Relaxed structures from a DFT study of SiBr2N(CH3)2 adsorbed on Si-terminated Mo3Si(110)

They can include metastable forms and reference structures, such as a clean host or a free molecule. Learned potentials proposed many of the starting structures, and made any amorphous part.

A slab (Br2C2H6Mo48NSi25), relaxed in rev-vdW-DF2 with the first 32 atoms held:
84
Lattice="11.9807 0 0 -3.9936 11.2955 0 0 0 25" pbc="T T F"
Si 5.99 0 6
Si 9.984 1.412 6
Si 1.997 2.824 6
Si 5.99 4.236 6
Si -1.997 5.648 6
Si 1.997 7.06 6
Si 5.99 8.472 6
Si -1.997 9.884 6
Mo 0.499 0.706 6.865
Mo 3.494 0.706 6.865
Mo -0.499 3.53 6.865
Mo 8.486 3.53 6.865
Mo 4.493 6.354 6.865
Mo 7.488 6.354 6.865
Mo 0.499 9.178 6.865
Mo 3.494 9.178 6.865
Mo 7.987 0.706 7.729
Mo 5.99 2.118 7.729
Mo 3.994 3.53 7.729
Mo 1.997 4.942 7.729
Mo 0 6.354 7.729
Mo -1.997 7.766 7.729
Mo 7.987 9.178 7.729
Mo 5.99 10.589 7.729
Mo 1.498 2.118 8.594
Mo 10.483 2.118 8.594
Mo 6.489 4.942 8.594
Mo 9.485 4.942 8.594
Mo 2.496 7.766 8.594
Mo 5.491 7.766 8.594
Mo -1.498 10.589 8.594
Mo 1.498 10.589 8.594
Si -0.001 0 9.448
Si 3.993 1.393 9.444
Si 7.988 2.823 9.448
Si -0.004 4.23 9.423
Si 4.007 5.654 9.435
Si 7.969 7.054 9.444
Si 0.002 8.487 9.436
Si 3.977 9.86 9.434
Mo 9.423 0.618 10.265
Mo 6.569 0.769 10.331
Mo 5.46 3.424 10.327
Mo 2.565 3.611 10.315
Mo 1.434 6.264 10.316
Mo -1.444 6.446 10.315
Mo -2.586 9.113 10.327
Mo 6.522 9.275 10.332
Mo 0.016 2.126 11.139
Mo 9.986 3.548 11.139
Mo 1.996 0.701 11.167
Mo 7.983 4.94 11.167
Mo 5.982 6.344 11.163
Mo 3.981 7.748 11.157
Mo 1.984 9.16 11.158
Mo -0.007 10.578 11.162
Mo 4.447 2.021 12.102
Mo 0.45 4.872 12.095
Mo 3.538 4.994 12.113
Mo 8.41 7.691 12.102
Mo -0.465 7.825 12.113
Mo 7.58 2.219 12.212
Mo 4.421 10.491 12.188
Mo 7.555 10.714 12.216
Si 9.955 1.372 12.549
Si 6.035 0.05 12.697
Si 2.046 2.88 12.687
Si 5.931 4.16 12.698
Si -1.96 5.714 12.687
Si 1.946 6.987 12.688
Si 6.023 8.533 12.696
Si -2.049 9.802 12.699
Si 4.71 10.942 14.579
H 3.277 8.628 14.832
Br 8.064 1.999 15.027
Br 7.192 11.1 15.009
C 3.444 8.888 15.888
N 4.151 10.159 15.988
H 4.024 8.072 16.356
H 2.461 8.949 16.388
H 8.95 0.258 17.349
C 4.427 10.591 17.347
H 5.057 9.853 17.875
H 3.488 10.714 17.914

A slab (Br2C2H6Mo48NSi25), relaxed in rev-vdW-DF2 with the first 32 atoms held:
84
Lattice="11.9807 0 0 -3.9936 11.2955 0 0 0 25" pbc="T T F"
Si 5.99 0 6
Si 9.984 1.412 6
Si 1.997 2.824 6
Si 5.99 4.236 6
Si -1.997 5.648 6
Si 1.997 7.06 6
Si 5.99 8.472 6
Si -1.997 9.884 6
Mo 0.499 0.706 6.865
Mo 3.494 0.706 6.865
Mo -0.499 3.53 6.865
Mo 8.486 3.53 6.865
Mo 4.493 6.354 6.865
Mo 7.488 6.354 6.865
Mo 0.499 9.178 6.865
Mo 3.494 9.178 6.865
Mo 7.987 0.706 7.729
Mo 5.99 2.118 7.729
Mo 3.994 3.53 7.729
Mo 1.997 4.942 7.729
Mo 0 6.354 7.729
Mo -1.997 7.766 7.729
Mo 7.987 9.178 7.729
Mo 5.99 10.589 7.729
Mo 1.498 2.118 8.594
Mo 10.483 2.118 8.594
Mo 6.489 4.942 8.594
Mo 9.485 4.942 8.594
Mo 2.496 7.766 8.594
Mo 5.491 7.766 8.594
Mo -1.498 10.589 8.594
Mo 1.498 10.589 8.594
Si 0.007 0.009 9.436
Si 3.99 1.395 9.44
Si -0.01 4.225 9.429
Si 4.007 5.662 9.44
Si 7.972 7.053 9.441
Si 0.007 8.482 9.434
Si 3.983 9.875 9.448
Si 7.988 2.825 9.459
Mo 9.417 0.636 10.289
Mo 6.558 0.769 10.326
Mo 5.454 3.44 10.31
Mo 2.559 3.619 10.312
Mo 1.435 6.267 10.312
Mo -1.442 6.437 10.32
Mo -2.558 9.091 10.32
Mo 6.523 9.271 10.321
Mo 0.011 2.127 11.145
Mo 2.001 0.706 11.153
Mo 9.986 3.536 11.158
Mo 7.991 4.952 11.167
Mo 5.992 6.361 11.168
Mo 3.991 7.766 11.171
Mo 1.993 9.169 11.162
Mo -0.004 10.578 11.161
Mo 4.447 2.036 12.068
Mo 0.45 4.868 12.097
Mo 3.54 4.994 12.11
Mo 8.429 7.709 12.118
Mo -0.46 7.82 12.107
Mo 7.55 10.664 12.082
Mo 7.545 2.194 12.164
Mo 4.398 10.515 12.222
Si 9.974 1.324 12.623
Si 2.052 2.881 12.68
Si 5.933 4.168 12.679
Si -1.958 5.71 12.694
Si 1.948 6.972 12.675
Si 6.024 8.559 12.712
Si -2.046 9.816 12.691
Si 1.957 11.294 12.761
Si 3.899 11.194 14.562
H 2.388 8.91 14.671
N 2.003 11.004 14.721
H 0.662 9.358 14.81
Br 7.959 2.248 14.982
H 5.244 1.664 15.091
C 1.683 9.613 15.137
H 4.09 0.324 15.379
C 5.138 0.645 15.485
H 1.764 9.531 16.231
H 5.42 0.635 16.55
Br 4.677 10.425 16.57

A slab (Br2C2H6Mo48NSi25), relaxed in rev-vdW-DF2 with the first 32 atoms held:
84
Lattice="11.9807 0 0 -3.9936 11.2955 0 0 0 25" pbc="T T F"
Si 5.99 0 6
Si 9.984 1.412 6
Si 1.997 2.824 6
Si 5.99 4.236 6
Si -1.997 5.648 6
Si 1.997 7.06 6
Si 5.99 8.472 6
Si -1.997 9.884 6
Mo 0.499 0.706 6.865
Mo 3.494 0.706 6.865
Mo -0.499 3.53 6.865
Mo 8.486 3.53 6.865
Mo 4.493 6.354 6.865
Mo 7.488 6.354 6.865
Mo 0.499 9.178 6.865
Mo 3.494 9.178 6.865
Mo 7.987 0.706 7.729
Mo 5.99 2.118 7.729
Mo 3.994 3.53 7.729
Mo 1.997 4.942 7.729
Mo 0 6.354 7.729
Mo -1.997 7.766 7.729
Mo 7.987 9.178 7.729
Mo 5.99 10.589 7.729
Mo 1.498 2.118 8.594
Mo 10.483 2.118 8.594
Mo 6.489 4.942 8.594
Mo 9.485 4.942 8.594
Mo 2.496 7.766 8.594
Mo 5.491 7.766 8.594
Mo -1.498 10.589 8.594
Mo 1.498 10.589 8.594
Si 0.009 0.014 9.441
Si 3.991 1.407 9.443
Si 7.999 2.837 9.44
Si -0.009 4.221 9.441
Si 4 5.658 9.445
Si 7.976 7.045 9.437
Si 0.007 8.483 9.433
Si 3.982 9.874 9.442
Mo 9.427 0.621 10.319
Mo 6.532 0.796 10.318
Mo 5.443 3.454 10.295
Mo 2.56 3.589 10.321
Mo 1.438 6.272 10.307
Mo -1.442 6.441 10.317
Mo -2.562 9.09 10.316
Mo 6.547 9.263 10.322
Mo -0.008 10.579 11.144
Mo 1.991 0.7 11.17
Mo 0.01 2.119 11.176
Mo 9.99 3.534 11.162
Mo 7.987 4.946 11.165
Mo 5.998 6.358 11.165
Mo 3.997 7.772 11.162
Mo 1.994 9.178 11.164
Mo 7.536 2.199 12.085
Mo 0.463 4.879 12.085
Mo 3.536 4.993 12.058
Mo 8.444 7.705 12.111
Mo -0.452 7.826 12.104
Mo 4.444 10.535 12.118
Mo 7.528 10.644 12.115
Mo 4.382 1.964 12.159
Si 6.031 0.071 12.696
Si 9.931 1.35 12.685
Si 5.916 4.138 12.675
Si -1.944 5.709 12.689
Si 1.958 6.99 12.68
Si 6.032 8.537 12.694
Si -2.035 9.814 12.69
Si 2.023 2.867 12.803
Si 3.819 1.783 14.591
H 0.926 0.753 14.658
N 2.053 2.555 14.76
H -0.008 2.218 15.074
C 0.945 1.688 15.231
H 2.786 4.519 15.157
H 1.016 4.321 15.299
C 1.99 3.844 15.497
Br -0.475 11.01 15.563
Br 5.047 2.83 16.207
H 1.074 1.458 16.299
H 2.108 3.662 16.575

A slab (Br2C2H6Mo48NSi25), relaxed in rev-vdW-DF2 with the first 32 atoms held:
84
Lattice="11.9807 0 0 -3.9936 11.2955 0 0 0 25" pbc="T T F"
Si 5.99 0 6
Si 9.984 1.412 6
Si 1.997 2.824 6
Si 5.99 4.236 6
Si -1.997 5.648 6
Si 1.997 7.06 6
Si 5.99 8.472 6
Si -1.997 9.884 6
Mo 0.499 0.706 6.865
Mo 3.494 0.706 6.865
Mo -0.499 3.53 6.865
Mo 8.486 3.53 6.865
Mo 4.493 6.354 6.865
Mo 7.488 6.354 6.865
Mo 0.499 9.178 6.865
Mo 3.494 9.178 6.865
Mo 7.987 0.706 7.729
Mo 5.99 2.118 7.729
Mo 3.994 3.53 7.729
Mo 1.997 4.942 7.729
Mo 0 6.354 7.729
Mo -1.997 7.766 7.729
Mo 7.987 9.178 7.729
Mo 5.99 10.589 7.729
Mo 1.498 2.118 8.594
Mo 10.483 2.118 8.594
Mo 6.489 4.942 8.594
Mo 9.485 4.942 8.594
Mo 2.496 7.766 8.594
Mo 5.491 7.766 8.594
Mo -1.498 10.589 8.594
Mo 1.498 10.589 8.594
Si 0.004 0.005 9.444
Si 3.984 1.402 9.432
Si 8.001 2.833 9.439
Si -0.015 4.226 9.442
Si 4 5.659 9.432
Si 7.978 7.051 9.44
Si 0.004 8.482 9.44
Si 3.994 9.867 9.441
Mo 9.453 0.604 10.319
Mo 6.555 0.791 10.313
Mo 5.431 3.443 10.318
Mo 2.552 3.614 10.318
Mo 1.429 6.27 10.316
Mo -1.468 6.449 10.32
Mo -2.572 9.11 10.297
Mo 6.574 9.248 10.322
Mo 0.009 10.598 11.149
Mo 1.993 0.709 11.16
Mo -0.001 2.118 11.169
Mo 9.981 3.531 11.162
Mo 7.978 4.936 11.165
Mo 5.987 6.345 11.154
Mo 3.99 7.755 11.153
Mo 2 9.177 11.156
Mo 4.447 2.053 12.1
Mo 7.527 2.172 12.113
Mo 0.439 4.88 12.107
Mo 3.536 5.001 12.107
Mo -0.443 7.836 12.096
Mo 4.444 10.498 12.09
Mo 8.408 7.672 12.238
Mo 7.576 10.709 12.218
Si -2.018 9.805 12.627
Si 6.04 0.059 12.684
Si 9.917 1.351 12.686
Si 2.036 2.889 12.691
Si 5.944 4.175 12.693
Si -1.967 5.713 12.702
Si 1.955 6.991 12.684
Si 6.017 8.521 12.672
H -0.735 7.64 14.552
Si 8.388 8.098 14.699
Br 7.734 10.603 14.934
C -0.918 8.09 15.546
H -0.52 9.123 15.546
Br 6.55 7.269 15.818
N -2.333 8.035 15.882
H -0.338 7.491 16.27
C -2.554 8.414 17.277
H 8.362 8.367 17.53
H -2.189 9.44 17.468
H -2.008 7.724 17.942

A slab (Br2C2H6Mo48NSi25), relaxed in rev-vdW-DF2 with the first 32 atoms held:
84
Lattice="11.9807 0 0 -3.9936 11.2955 0 0 0 25" pbc="T T F"
Si 5.99 0 6
Si 9.984 1.412 6
Si 1.997 2.824 6
Si 5.99 4.236 6
Si -1.997 5.648 6
Si 1.997 7.06 6
Si 5.99 8.472 6
Si -1.997 9.884 6
Mo 0.499 0.706 6.865
Mo 3.494 0.706 6.865
Mo -0.499 3.53 6.865
Mo 8.486 3.53 6.865
Mo 4.493 6.354 6.865
Mo 7.488 6.354 6.865
Mo 0.499 9.178 6.865
Mo 3.494 9.178 6.865
Mo 7.987 0.706 7.729
Mo 5.99 2.118 7.729
Mo 3.994 3.53 7.729
Mo 1.997 4.942 7.729
Mo 0 6.354 7.729
Mo -1.997 7.766 7.729
Mo 7.987 9.178 7.729
Mo 5.99 10.589 7.729
Mo 1.498 2.118 8.594
Mo 10.483 2.118 8.594
Mo 6.489 4.942 8.594
Mo 9.485 4.942 8.594
Mo 2.496 7.766 8.594
Mo 5.491 7.766 8.594
Mo -1.498 10.589 8.594
Mo 1.498 10.589 8.594
Si 0.005 0.019 9.443
Si 3.988 1.409 9.445
Si 7.994 2.842 9.434
Si -0.004 4.218 9.444
Si 4.011 5.652 9.44
Si 7.981 7.052 9.429
Si 0.006 8.483 9.43
Si 3.985 9.881 9.441
Mo 9.402 0.646 10.32
Mo 6.521 0.813 10.293
Mo 5.443 3.423 10.334
Mo 2.584 3.591 10.321
Mo 1.44 6.264 10.312
Mo -1.435 6.439 10.318
Mo -2.557 9.098 10.319
Mo 6.546 9.273 10.315
Mo 7.998 4.951 11.15
Mo 6.002 6.373 11.146
Mo 1.994 9.163 11.141
Mo 2.004 0.711 11.177
Mo -0.005 2.115 11.163
Mo 9.984 3.531 11.172
Mo 3.997 7.768 11.156
Mo -0.004 10.595 11.158
Mo 0.464 4.886 12.114
Mo 3.565 5.021 12.083
Mo 8.443 7.702 12.104
Mo -0.453 7.83 12.101
Mo 4.447 10.515 12.104
Mo 7.525 10.667 12.11
Mo 7.519 2.232 12.217
Mo 4.437 2.005 12.312
Si 6.06 0.014 12.602
Si 9.919 1.352 12.712
Si 2.031 2.902 12.684
Si 5.963 4.225 12.654
Si -1.95 5.711 12.692
Si 1.956 6.995 12.684
Si 6.045 8.54 12.685
Si -2.046 9.821 12.69
Si 6.611 1.998 14.522
N 4.73 2.035 14.649
H 0.395 11.213 14.755
H 4.609 4.144 15.019
H 2.967 0.947 15.066
C 4.051 0.843 15.233
H 3.101 3.232 15.286
C 4.195 3.203 15.402
Br 7.183 0.002 15.633
Br 7.374 3.533 16.067
H 4.247 0.78 16.316
H 4.45 3.112 16.47
